Relaxed structures from a DFT study of Nb on S's site in free-standing monolayer 2H-MoS2

They can include metastable forms and reference structures, such as a clean host or a free molecule. Learned potentials proposed many of the starting structures, and made any amorphous part.

A slab (Mo36NbS71, charge +2, net moment 1 μB), relaxed in r2SCAN+rVV10:
108
Lattice="19.0338 0 0 -9.5169 16.4837 0 0 0 19" pbc="T T F"
S 0.01 1.824 7.736
S 3.244 1.795 7.837
S 1.584 4.66 7.818
S -7.873 15.526 7.848
S 7.864 15.529 7.822
S 6.358 1.847 7.948
S 15.863 1.846 7.882
S -1.599 4.571 7.883
S 4.779 4.583 7.924
S 3.185 7.335 7.935
S -0.011 7.356 7.922
S 1.583 10.082 7.944
S 3.162 12.816 7.943
S 6.342 12.803 7.934
S 9.526 12.802 7.93
S -4.739 15.554 7.937
S 4.728 15.561 7.92
S 9.524 1.839 7.965
S 12.694 1.842 7.951
S 7.945 4.582 7.962
S 11.11 4.581 7.968
S 14.273 4.581 7.951
S -3.181 7.317 7.953
S 6.355 7.328 7.955
S 9.526 7.322 7.968
S 12.69 7.321 7.97
S -4.764 10.065 7.97
S -1.599 10.079 7.955
S 4.762 10.07 7.952
S 7.935 10.064 7.957
S 11.107 10.061 7.966
S -6.356 12.803 7.955
S -3.18 12.817 7.961
S -0.009 12.824 7.956
S -1.587 15.573 7.959
S 1.575 15.574 7.953
Mo 1.602 2.753 9.268
Mo 9.514 16.474 9.283
Mo 3.167 0.003 9.445
Mo 15.875 0.005 9.429
Mo -1.505 2.698 9.388
Mo 0 5.48 9.429
Mo 6.334 0.01 9.506
Mo 9.515 0.006 9.517
Mo 12.691 0.005 9.498
Mo 11.116 2.748 9.522
Mo 14.308 2.744 9.493
Mo 4.743 2.761 9.473
Mo 7.933 2.753 9.52
Mo -3.155 5.468 9.494
Mo 3.164 5.474 9.461
Mo 6.346 5.494 9.508
Mo 9.523 5.494 9.527
Mo 12.697 5.489 9.524
Mo -1.591 8.237 9.501
Mo 1.585 8.239 9.488
Mo 4.76 8.237 9.507
Mo 7.935 8.239 9.52
Mo 11.106 8.237 9.529
Mo 14.28 8.231 9.525
Mo -3.179 10.988 9.521
Mo -0.004 10.988 9.509
Mo 3.171 10.988 9.504
Mo 6.349 10.988 9.508
Mo 9.517 10.988 9.513
Mo 12.684 10.985 9.526
Mo -4.774 13.741 9.51
Mo -1.595 13.74 9.516
Mo 1.584 13.739 9.507
Mo 4.759 13.737 9.487
Mo 11.082 13.747 9.483
Mo 7.942 13.752 9.462
S 3.076 1.819 11.047
S 15.976 1.814 10.995
S -1.515 4.486 10.995
S 1.519 4.479 10.965
S 4.739 4.58 11.038
S 0.003 7.293 11.024
S 3.159 7.295 11.04
S 6.361 12.845 11.041
S 9.503 12.838 11.043
S -4.784 15.584 11.044
S 4.788 15.581 11.022
S 7.976 15.665 10.967
S 6.318 1.847 11.053
S 9.522 1.834 11.077
S 12.723 1.829 11.061
S 7.927 4.581 11.077
S 11.113 4.575 11.084
S 14.304 4.561 11.061
S -3.154 7.297 11.064
S 6.341 7.324 11.07
S 9.518 7.324 11.085
S 12.697 7.318 11.085
S -4.759 10.067 11.081
S -1.586 10.065 11.067
S 1.586 10.064 11.058
S 4.757 10.073 11.063
S 7.929 10.076 11.071
S 11.097 10.074 11.082
S -6.372 12.838 11.06
S -3.186 12.827 11.072
S -0.001 12.821 11.067
S 3.179 12.825 11.057
S -1.598 15.577 11.069
S 1.593 15.571 11.064
S -7.974 15.674 11.057
Nb 0.598 1.513 11.264

A slab (Mo36NbS71, net moment 1 μB), relaxed in r2SCAN+rVV10:
108
Lattice="19.0338 0 0 -9.5169 16.4837 0 0 0 19" pbc="T T F"
S -0.001 1.83 7.711
S 15.787 1.803 7.8
S -1.578 4.654 7.817
S -7.86 15.536 7.817
S 7.869 15.516 7.8
S 3.188 1.832 7.869
S 6.348 1.839 7.947
S 12.675 1.844 7.936
S 1.595 4.591 7.87
S 4.766 4.583 7.941
S 14.266 4.584 7.923
S -3.18 7.336 7.937
S 3.181 7.324 7.947
S 0.009 7.359 7.915
S -1.587 10.081 7.949
S -6.339 12.809 7.937
S -3.165 12.815 7.949
S 3.164 12.807 7.944
S 6.349 12.801 7.936
S 9.517 12.809 7.924
S 4.706 15.537 7.888
S -4.724 15.558 7.915
S 1.571 15.567 7.944
S 9.513 1.838 7.962
S 7.932 4.581 7.968
S 11.098 4.582 7.964
S 6.348 7.325 7.969
S 9.516 7.325 7.973
S 12.686 7.328 7.963
S -4.76 10.072 7.96
S 1.591 10.079 7.951
S 4.762 10.066 7.962
S 7.932 10.066 7.964
S 11.103 10.069 7.963
S 0 12.82 7.952
S -1.578 15.569 7.951
Mo 19.01 0.01 9.249
Mo 17.445 2.72 9.25
Mo 3.177 0.013 9.421
Mo 1.519 2.707 9.367
Mo 0.014 5.49 9.422
Mo 6.332 16.476 9.382
Mo 6.344 0.002 9.495
Mo 9.517 0.002 9.511
Mo 12.689 0.001 9.48
Mo 4.733 2.747 9.479
Mo 7.924 2.748 9.518
Mo 11.107 2.748 9.514
Mo 14.302 2.746 9.459
Mo -3.156 5.475 9.456
Mo 3.159 5.471 9.479
Mo 6.339 5.49 9.518
Mo 9.517 5.494 9.527
Mo 12.697 5.49 9.509
Mo -4.754 8.237 9.512
Mo -1.583 8.238 9.489
Mo 1.588 8.239 9.495
Mo 4.756 8.235 9.518
Mo 7.931 8.242 9.528
Mo 11.104 8.242 9.525
Mo -6.346 10.995 9.513
Mo -3.171 10.989 9.51
Mo 0.002 10.988 9.508
Mo 3.174 10.987 9.511
Mo 6.348 10.992 9.514
Mo 9.517 10.998 9.51
Mo -4.759 13.741 9.489
Mo -1.585 13.737 9.508
Mo 1.588 13.737 9.504
Mo 4.76 13.735 9.48
Mo -7.939 13.759 9.456
Mo 7.943 13.759 9.459
S -1.509 4.458 10.938
S -7.997 15.695 10.937
S 3.057 1.824 10.987
S 12.73 1.831 11.038
S 16.013 1.795 10.967
S 1.522 4.481 10.987
S 4.729 4.561 11.05
S 14.313 4.561 11.031
S -3.151 7.289 11.041
S 0.002 7.291 11.022
S -6.366 12.857 11.041
S 6.365 12.855 11.038
S 9.52 12.862 11.031
S -4.787 15.586 11.022
S 4.787 15.584 11.001
S 7.977 15.717 10.966
S 6.31 1.831 11.053
S 9.518 1.83 11.07
S 7.923 4.574 11.079
S 11.116 4.574 11.074
S 3.155 7.295 11.054
S 6.337 7.32 11.079
S 9.519 7.326 11.084
S 12.7 7.319 11.072
S -4.756 10.074 11.067
S -1.584 10.062 11.059
S 1.586 10.065 11.062
S 4.758 10.074 11.071
S 7.934 10.086 11.074
S 11.103 10.086 11.072
S -3.18 12.827 11.059
S 0.002 12.821 11.063
S 3.184 12.828 11.055
S -1.593 15.571 11.062
S 1.599 15.573 11.055
Nb -0.356 1.623 11.289

A slab (Mo36NbS71, charge +1), relaxed in r2SCAN+rVV10:
108
Lattice="19.0338 0 0 -9.5169 16.4837 0 0 0 19" pbc="T T F"
S 0.005 1.828 7.752
S 3.258 1.791 7.86
S 15.862 1.839 7.941
S -1.593 4.577 7.941
S 1.578 4.67 7.855
S -7.856 15.514 7.864
S 7.849 15.529 7.856
S 6.364 1.843 7.998
S 9.526 1.839 8.024
S 12.695 1.843 8.011
S 4.777 4.583 7.971
S 7.945 4.58 8.018
S 11.111 4.58 8.029
S 14.275 4.579 8.008
S -3.18 7.316 8.011
S 3.182 7.34 7.982
S 6.354 7.328 8.009
S 9.526 7.321 8.026
S 12.692 7.319 8.029
S -0.013 7.365 7.969
S -4.761 10.063 8.026
S -1.597 10.081 8.012
S 1.583 10.085 8.001
S 4.76 10.072 8.005
S 7.935 10.064 8.009
S 11.109 10.06 8.019
S -6.347 12.798 8.001
S -3.173 12.813 8.014
S -0.007 12.825 8.014
S 3.16 12.818 8
S 6.337 12.804 7.982
S 9.523 12.802 7.972
S -4.725 15.548 7.98
S -1.58 15.571 8.013
S 1.575 15.573 8.011
S 4.72 15.56 7.969
Mo 1.604 2.743 9.284
Mo -9.506 16.473 9.289
Mo -1.484 2.69 9.444
Mo 3.165 0.003 9.468
Mo 15.859 0.009 9.476
Mo 14.311 2.745 9.548
Mo 4.736 2.752 9.514
Mo -3.153 5.465 9.549
Mo -0.011 5.493 9.475
Mo 3.162 5.477 9.5
Mo 1.585 8.239 9.539
Mo 4.76 13.738 9.539
Mo 7.94 13.753 9.501
Mo 11.087 13.754 9.517
Mo 6.339 0.008 9.554
Mo 9.516 0.005 9.575
Mo 12.691 0.003 9.555
Mo 11.116 2.749 9.581
Mo 7.931 2.752 9.575
Mo 6.343 5.492 9.559
Mo 9.522 5.493 9.584
Mo 12.701 5.488 9.583
Mo -4.753 8.23 9.582
Mo -1.588 8.239 9.555
Mo 4.758 8.237 9.558
Mo 7.934 8.24 9.573
Mo 11.107 8.238 9.585
Mo -3.177 10.988 9.577
Mo -0.004 10.99 9.566
Mo 3.172 10.989 9.56
Mo 6.348 10.991 9.558
Mo 9.518 10.991 9.56
Mo 12.685 10.987 9.577
Mo -4.768 13.737 9.556
Mo -1.593 13.74 9.572
Mo 1.584 13.739 9.566
S 1.515 4.468 10.985
S 7.99 15.68 10.987
S 3.048 1.821 11.06
S 6.308 1.844 11.102
S 9.52 1.834 11.134
S 12.728 1.829 11.118
S 15.983 1.809 11.053
S -1.506 4.486 11.054
S 4.727 4.573 11.079
S 7.921 4.58 11.131
S 11.113 4.575 11.141
S 14.31 4.559 11.119
S -3.151 7.294 11.118
S 0.004 7.295 11.076
S 3.157 7.29 11.087
S 6.337 7.321 11.12
S 9.516 7.326 11.139
S 12.697 7.319 11.142
S -4.76 10.07 11.135
S -1.585 10.065 11.123
S 1.587 10.062 11.111
S 4.759 10.073 11.115
S 7.93 10.081 11.12
S 11.096 10.08 11.132
S -6.374 12.847 11.104
S -3.186 12.828 11.125
S -0.001 12.822 11.123
S 3.182 12.825 11.111
S 6.367 12.851 11.087
S 9.506 12.85 11.082
S -4.793 15.588 11.079
S -1.599 15.577 11.124
S 1.594 15.571 11.122
S 4.788 15.58 11.076
S -7.986 15.687 11.065
Nb 0.481 1.561 11.248

A slab (Mo36NbS71, charge +1, net moment 2 μB), relaxed in r2SCAN+rVV10:
108
Lattice="19.0338 0 0 -9.5169 16.4837 0 0 0 19" pbc="T T F"
S 0.005 1.828 7.677
S 3.233 1.812 7.761
S 15.857 1.843 7.799
S -1.6 4.577 7.8
S 1.588 4.647 7.76
S -7.889 15.526 7.767
S -4.724 15.546 7.833
S 7.876 15.532 7.762
S 6.353 1.85 7.872
S 9.521 1.839 7.89
S 12.689 1.84 7.875
S 4.772 4.586 7.864
S 7.937 4.585 7.895
S 11.103 4.582 7.896
S 14.269 4.582 7.871
S -3.18 7.322 7.876
S 3.184 7.333 7.874
S 6.351 7.328 7.896
S 9.519 7.325 7.904
S 12.686 7.325 7.897
S -0.006 7.351 7.852
S -4.765 10.067 7.893
S -1.592 10.077 7.881
S 1.588 10.078 7.88
S 4.763 10.07 7.893
S 7.933 10.067 7.897
S 11.101 10.066 7.898
S -6.359 12.805 7.876
S -3.172 12.811 7.878
S -0.002 12.82 7.882
S 3.168 12.815 7.879
S 6.344 12.806 7.874
S 9.519 12.806 7.867
S -1.578 15.571 7.876
S 1.58 15.57 7.879
S 4.734 15.56 7.851
Mo -0.003 0.009 9.221
Mo 1.583 2.744 9.214
Mo -1.521 2.708 9.303
Mo -6.341 16.481 9.336
Mo 6.338 0.006 9.417
Mo 9.517 0.004 9.44
Mo 12.693 0.005 9.425
Mo 15.877 0.009 9.358
Mo 11.112 2.749 9.446
Mo 14.303 2.746 9.412
Mo 4.738 2.757 9.406
Mo 7.929 2.751 9.446
Mo -3.158 5.471 9.412
Mo -0.002 5.475 9.359
Mo 3.161 5.475 9.402
Mo 6.342 5.493 9.446
Mo 12.696 5.49 9.447
Mo -1.589 8.235 9.426
Mo 1.585 8.236 9.424
Mo 4.757 8.237 9.448
Mo 14.278 8.233 9.448
Mo -3.176 10.987 9.442
Mo -0.002 10.987 9.437
Mo 3.172 10.988 9.441
Mo 6.348 10.992 9.448
Mo 9.517 10.992 9.449
Mo 12.684 10.989 9.449
Mo -4.768 13.738 9.419
Mo -1.591 13.738 9.435
Mo 1.586 13.738 9.436
Mo 4.762 13.739 9.423
Mo 7.941 13.754 9.403
Mo 11.083 13.752 9.411
Mo 9.52 5.494 9.458
Mo 7.932 8.241 9.458
Mo 11.104 8.24 9.459
S 3.045 1.803 10.93
S 15.972 1.823 10.915
S -1.526 4.485 10.915
S 1.515 4.471 10.902
S -4.787 15.585 10.945
S -7.973 15.7 10.935
S 7.984 15.678 10.902
S 6.314 1.836 10.975
S 9.52 1.831 11
S 12.723 1.831 10.984
S 4.733 4.571 10.975
S 7.926 4.576 11.008
S 11.114 4.574 11.009
S 14.303 4.562 10.982
S -3.156 7.296 10.985
S -0.002 7.288 10.954
S 3.155 7.295 10.98
S 6.339 7.322 11.008
S 9.519 7.324 11.017
S 12.698 7.318 11.01
S -4.757 10.07 11.003
S -1.586 10.064 10.991
S 1.583 10.063 10.99
S 4.756 10.074 11.002
S 7.93 10.08 11.009
S 11.102 10.079 11.011
S -6.364 12.846 10.979
S -3.184 12.828 10.988
S -0.003 12.822 10.991
S 3.179 12.828 10.99
S 6.361 12.85 10.98
S 9.509 12.847 10.978
S -1.599 15.575 10.986
S 1.594 15.572 10.99
S 4.79 15.588 10.953
Nb 0.513 1.557 11.323

A slab (Mo36NbS71, charge +1), relaxed in HSE06:
108
Lattice="18.902 0 0 -9.451 16.3696 0 0 0 19" pbc="T T F"
S 0.004 1.816 7.755
S 3.234 1.781 7.859
S 15.752 1.827 7.938
S -1.582 4.543 7.938
S 1.566 4.634 7.855
S -7.801 15.406 7.859
S 7.796 15.424 7.855
S 6.317 1.832 7.994
S 9.459 1.826 8.017
S 12.607 1.831 8.004
S 7.889 4.549 8.011
S 11.033 4.548 8.021
S 14.175 4.548 8.001
S 4.743 4.551 7.969
S -3.158 7.264 8.004
S -0.012 7.311 7.964
S 3.159 7.288 7.978
S 6.309 7.277 8.003
S 9.459 7.271 8.018
S 12.604 7.269 8.021
S -4.728 9.993 8.017
S -1.585 10.011 8.004
S 1.572 10.014 7.994
S 4.727 10.003 7.999
S 7.879 9.996 8.003
S 11.031 9.992 8.011
S -6.304 12.711 7.994
S -3.151 12.725 8.006
S -0.007 12.736 8.006
S 3.139 12.729 7.994
S 6.294 12.718 7.978
S 9.456 12.715 7.969
S -4.694 15.442 7.974
S -1.57 15.464 8.006
S 1.564 15.465 8.004
S 4.688 15.453 7.964
Mo 1.591 2.72 9.282
Mo -9.436 16.36 9.282
Mo -1.476 2.671 9.436
Mo 3.143 0.004 9.457
Mo 6.295 0.008 9.54
Mo 12.603 0.003 9.54
Mo 15.748 0.011 9.464
Mo 4.702 2.734 9.505
Mo 14.21 2.729 9.535
Mo -3.134 5.427 9.535
Mo 3.14 5.439 9.491
Mo -0.011 5.454 9.464
Mo 6.299 5.455 9.546
Mo -1.577 8.182 9.54
Mo 1.573 8.182 9.526
Mo 4.724 8.181 9.544
Mo 3.15 10.913 9.545
Mo 6.303 10.916 9.544
Mo 9.452 10.916 9.546
Mo -4.735 13.643 9.54
Mo 4.727 13.644 9.526
Mo 7.886 13.659 9.491
Mo 11.009 13.659 9.505
Mo 9.449 0.005 9.56
Mo 7.876 2.733 9.56
Mo 11.038 2.73 9.566
Mo 9.455 5.456 9.568
Mo 12.611 5.451 9.567
Mo 7.878 8.183 9.558
Mo 11.029 8.182 9.568
Mo 14.181 8.174 9.566
Mo -3.155 10.912 9.56
Mo -0.004 10.914 9.55
Mo 12.597 10.911 9.56
Mo -1.581 13.645 9.556
Mo 1.573 13.644 9.55
S 3.026 1.806 11.043
S 15.866 1.797 11.034
S 1.505 4.439 10.969
S -1.499 4.458 11.034
S -7.927 15.575 11.043
S 7.934 15.574 10.969
S 6.266 1.831 11.081
S 9.454 1.821 11.11
S 12.638 1.817 11.095
S 4.696 4.543 11.062
S 7.867 4.549 11.108
S 11.035 4.544 11.117
S 14.207 4.529 11.098
S -3.13 7.245 11.095
S 0.003 7.246 11.055
S 3.135 7.242 11.067
S 6.293 7.272 11.098
S 9.45 7.276 11.115
S 12.609 7.269 11.117
S -4.726 10 11.11
S -1.574 9.995 11.099
S 1.576 9.993 11.088
S 4.726 10.004 11.092
S 7.875 10.012 11.098
S 11.02 10.01 11.108
S -3.163 12.739 11.101
S -0.002 12.733 11.1
S 3.16 12.737 11.088
S -6.328 12.756 11.081
S 6.322 12.761 11.067
S 9.44 12.76 11.062
S -4.759 15.48 11.057
S -1.588 15.468 11.101
S 1.583 15.464 11.099
S 4.753 15.473 11.055
Nb 0.474 1.546 11.245

A slab (Mo36NbS71, net moment 1 μB), relaxed in HSE06:
108
Lattice="18.902 0 0 -9.451 16.3696 0 0 0 19" pbc="T T F"
S -0.001 1.818 7.717
S 15.675 1.791 7.8
S -1.567 4.622 7.815
S -7.806 15.429 7.815
S 7.814 15.408 7.799
S 3.164 1.821 7.87
S 6.302 1.827 7.943
S 12.588 1.832 7.934
S 1.584 4.558 7.87
S 4.732 4.551 7.939
S 14.166 4.552 7.921
S -3.158 7.285 7.93
S 0.009 7.308 7.911
S 3.159 7.272 7.943
S -1.575 10.012 7.942
S 1.58 10.009 7.945
S -6.296 12.72 7.93
S -3.143 12.727 7.942
S 0 12.732 7.947
S 3.143 12.72 7.94
S 6.306 12.713 7.934
S 9.45 12.72 7.921
S 4.677 15.432 7.889
S -4.693 15.451 7.911
S -1.568 15.462 7.945
S 1.561 15.46 7.94
S 9.447 1.825 7.958
S 7.876 4.55 7.964
S 11.02 4.55 7.959
S 6.303 7.274 7.964
S 9.449 7.274 7.967
S 12.597 7.276 7.956
S -4.728 10.002 7.952
S 4.729 9.996 7.958
S 7.876 9.996 7.959
S 11.025 9.999 7.956
Mo 18.876 0.005 9.243
Mo 17.319 2.703 9.244
Mo 3.154 0.013 9.411
Mo 1.509 2.69 9.363
Mo -3.137 5.44 9.444
Mo 0.013 5.454 9.411
Mo -7.884 13.661 9.444
Mo 6.291 16.364 9.374
Mo 6.3 0.002 9.482
Mo 9.451 0.002 9.498
Mo 12.602 0.002 9.47
Mo 4.7 2.729 9.47
Mo 7.868 2.729 9.506
Mo 11.029 2.73 9.502
Mo 14.201 2.728 9.451
Mo 3.138 5.434 9.47
Mo 6.295 5.453 9.506
Mo 9.451 5.456 9.514
Mo 12.608 5.452 9.496
Mo -4.722 8.181 9.497
Mo -1.572 8.182 9.475
Mo 1.577 8.183 9.482
Mo 4.722 8.178 9.506
Mo 7.875 8.185 9.514
Mo 11.027 8.185 9.51
Mo -6.302 10.918 9.497
Mo -3.15 10.913 9.495
Mo 0.002 10.913 9.494
Mo 3.152 10.911 9.498
Mo 6.304 10.915 9.501
Mo 9.451 10.92 9.496
Mo -4.726 13.645 9.475
Mo -1.574 13.643 9.494
Mo 1.577 13.642 9.491
Mo 4.728 13.64 9.47
Mo 7.888 13.662 9.451
S -1.503 4.434 10.919
S -7.939 15.579 10.918
S 3.041 1.809 10.971
S 6.267 1.817 11.033
S 9.451 1.818 11.05
S 12.638 1.82 11.02
S 15.897 1.786 10.951
S 1.512 4.457 10.971
S 4.697 4.53 11.032
S 14.212 4.533 11.012
S -3.131 7.242 11.019
S 0.001 7.243 11.001
S 3.133 7.246 11.033
S 12.612 7.27 11.049
S -4.724 10.005 11.044
S -1.573 9.993 11.036
S 1.574 9.996 11.04
S 4.725 10.004 11.049
S 11.027 10.015 11.049
S -3.158 12.738 11.036
S 0.002 12.733 11.041
S 3.161 12.739 11.035
S -6.32 12.765 11.019
S 6.32 12.763 11.019
S 9.456 12.769 11.011
S -4.753 15.477 11.001
S -1.582 15.463 11.04
S 1.587 15.465 11.035
S 4.755 15.477 10.982
S 7.92 15.603 10.95
S 7.868 4.543 11.058
S 11.037 4.544 11.053
S 6.293 7.27 11.058
S 9.453 7.276 11.062
S 7.879 10.015 11.053
Nb -0.359 1.609 11.283

A slab (Mo36NbS71, charge -1, net moment 2 μB), relaxed in r2SCAN+rVV10:
108
Lattice="19.0338 0 0 -9.5169 16.4837 0 0 0 19" pbc="T T F"
S 0 1.838 7.7
S 3.226 1.828 7.813
S 15.806 1.827 7.811
S -1.585 4.613 7.839
S 1.586 4.611 7.84
S -7.844 15.527 7.774
S 7.843 15.525 7.772
S 6.365 1.837 7.915
S 9.517 1.834 7.94
S 12.668 1.837 7.914
S 4.769 4.591 7.914
S 7.935 4.587 7.948
S 11.099 4.587 7.948
S 14.265 4.591 7.914
S -3.177 7.328 7.935
S 0 7.348 7.912
S 3.177 7.328 7.934
S -1.587 10.072 7.944
S 1.587 10.072 7.943
S -6.336 12.804 7.918
S -3.16 12.806 7.933
S 0 12.81 7.94
S 3.159 12.805 7.932
S 6.336 12.803 7.917
S 9.517 12.821 7.904
S -4.702 15.542 7.875
S 4.701 15.542 7.873
S -1.571 15.559 7.928
S 1.57 15.559 7.927
S 6.347 7.334 7.953
S 9.517 7.334 7.961
S 12.687 7.334 7.954
S -4.758 10.069 7.952
S 4.758 10.068 7.951
S 7.93 10.076 7.95
S 11.104 10.076 7.951
Mo 9.515 16.482 9.2
Mo 1.568 2.701 9.304
Mo 17.463 2.701 9.3
Mo 3.2 0.012 9.375
Mo 15.834 0.011 9.372
Mo 4.75 2.744 9.44
Mo 14.284 2.743 9.44
Mo 0.001 5.481 9.42
Mo -7.923 13.77 9.433
Mo 7.922 13.768 9.432
Mo 7.929 2.747 9.493
Mo 11.104 2.747 9.493
Mo -3.158 5.47 9.456
Mo 3.158 5.47 9.456
Mo 6.34 5.494 9.496
Mo 9.517 5.498 9.51
Mo 12.694 5.494 9.496
Mo -4.754 8.237 9.506
Mo -1.584 8.233 9.488
Mo 1.584 8.234 9.487
Mo 4.753 8.237 9.505
Mo 7.929 8.25 9.513
Mo 11.104 8.25 9.513
Mo -6.344 10.999 9.501
Mo -3.17 10.986 9.502
Mo 0 10.983 9.501
Mo 3.17 10.986 9.501
Mo 6.344 10.998 9.5
Mo 9.517 11.009 9.491
Mo -4.754 13.738 9.467
Mo -1.583 13.732 9.492
Mo 1.583 13.732 9.491
Mo 4.753 13.737 9.465
Mo -3.165 16.482 9.464
Mo 0 16.481 9.491
Mo 3.164 16.482 9.464
S 3.055 1.818 10.946
S 15.981 1.816 10.945
S -7.99 15.75 10.918
S 7.988 15.746 10.917
S 6.313 1.828 11.023
S 9.517 1.828 11.049
S 12.72 1.827 11.023
S -1.522 4.453 10.953
S 1.524 4.453 10.953
S 4.73 4.554 11.021
S 14.304 4.553 11.021
S -3.154 7.286 11.039
S 0 7.283 11.019
S 3.154 7.287 11.038
S -3.18 12.829 11.044
S 3.18 12.829 11.043
S -6.362 12.867 11.027
S 6.361 12.866 11.025
S 9.516 12.885 11.003
S -4.781 15.588 10.99
S -1.594 15.571 11.04
S 1.594 15.57 11.039
S 4.781 15.588 10.988
S 7.922 4.574 11.055
S 11.112 4.573 11.055
S 6.337 7.321 11.061
S 9.517 7.331 11.068
S 12.697 7.321 11.062
S -4.758 10.076 11.059
S -1.585 10.06 11.054
S 1.585 10.06 11.053
S 4.757 10.076 11.058
S 7.934 10.097 11.058
S 11.1 10.097 11.058
S 0 12.819 11.052
Nb -0.011 1.483 11.3

A slab (Mo36NbS71, charge -1), relaxed in r2SCAN+rVV10:
108
Lattice="19.0338 0 0 -9.5169 16.4837 0 0 0 19" pbc="T T F"
S 0.001 1.822 7.677
S -7.836 15.517 7.75
S 3.225 1.838 7.808
S 15.811 1.838 7.807
S 7.839 15.517 7.75
S 6.364 1.845 7.909
S 9.518 1.838 7.933
S 12.672 1.845 7.909
S -1.579 4.589 7.856
S 1.582 4.589 7.856
S 4.77 4.591 7.915
S 7.936 4.59 7.948
S 11.1 4.59 7.948
S 14.266 4.591 7.915
S -3.175 7.319 7.937
S 0.001 7.342 7.91
S 3.177 7.32 7.937
S -4.759 10.065 7.947
S -1.586 10.066 7.94
S 1.589 10.066 7.941
S 4.761 10.065 7.948
S -6.347 12.808 7.911
S -3.16 12.802 7.923
S 0.001 12.806 7.931
S 3.163 12.802 7.923
S 6.349 12.808 7.912
S 9.518 12.797 7.879
S -4.694 15.537 7.856
S 4.696 15.537 7.856
S -1.567 15.558 7.916
S 1.57 15.558 7.916
S 6.349 7.332 7.956
S 9.518 7.333 7.962
S 12.688 7.332 7.956
S 7.934 10.072 7.952
S 11.102 10.072 7.951
Mo 9.518 16.472 9.166
Mo 1.551 2.662 9.309
Mo 17.485 2.661 9.309
Mo 3.212 0.029 9.35
Mo 6.354 0 9.45
Mo 15.824 0.029 9.35
Mo 4.745 2.745 9.439
Mo 14.29 2.745 9.438
Mo 0.001 5.48 9.426
Mo 7.981 13.765 9.406
Mo 11.055 13.765 9.406
Mo 12.681 0 9.45
Mo 7.932 2.748 9.488
Mo 11.104 2.748 9.488
Mo 3.16 5.461 9.461
Mo 6.341 5.493 9.498
Mo 9.518 5.498 9.511
Mo 12.695 5.493 9.498
Mo 15.877 5.461 9.461
Mo -4.752 8.234 9.506
Mo -1.581 8.229 9.487
Mo 1.583 8.229 9.487
Mo 4.754 8.235 9.506
Mo 7.932 8.248 9.515
Mo 11.105 8.248 9.515
Mo -6.345 10.998 9.493
Mo -3.171 10.984 9.495
Mo 0.001 10.981 9.495
Mo 3.173 10.985 9.495
Mo 6.348 10.998 9.493
Mo 9.518 11.011 9.496
Mo -4.754 13.743 9.451
Mo -1.583 13.73 9.481
Mo 1.585 13.73 9.481
Mo 4.757 13.743 9.452
Mo 0.001 16.482 9.481
S 3.039 1.8 10.948
S 15.997 1.8 10.948
S -1.519 4.441 10.949
S 1.522 4.442 10.949
S -7.974 15.804 10.946
S 7.976 15.802 10.946
S 6.314 1.824 11.017
S 9.518 1.825 11.043
S 12.722 1.824 11.017
S 4.73 4.549 11.025
S 14.306 4.549 11.025
S -3.152 7.283 11.039
S 0.001 7.282 11.023
S 3.154 7.283 11.039
S -1.585 10.06 11.048
S 1.587 10.061 11.048
S -3.184 12.831 11.032
S 0.001 12.819 11.045
S 3.187 12.831 11.032
S -6.386 12.881 10.996
S 6.389 12.881 10.997
S 9.518 12.887 11.029
S -4.779 15.593 10.969
S -1.593 15.57 11.027
S 1.595 15.57 11.027
S 4.781 15.593 10.969
S 7.923 4.57 11.055
S 11.113 4.57 11.055
S 6.337 7.32 11.064
S 9.518 7.331 11.072
S 12.699 7.32 11.063
S -4.758 10.08 11.054
S 4.761 10.08 11.054
S 7.932 10.099 11.058
S 11.104 10.099 11.057
Nb 0 1.258 11.323
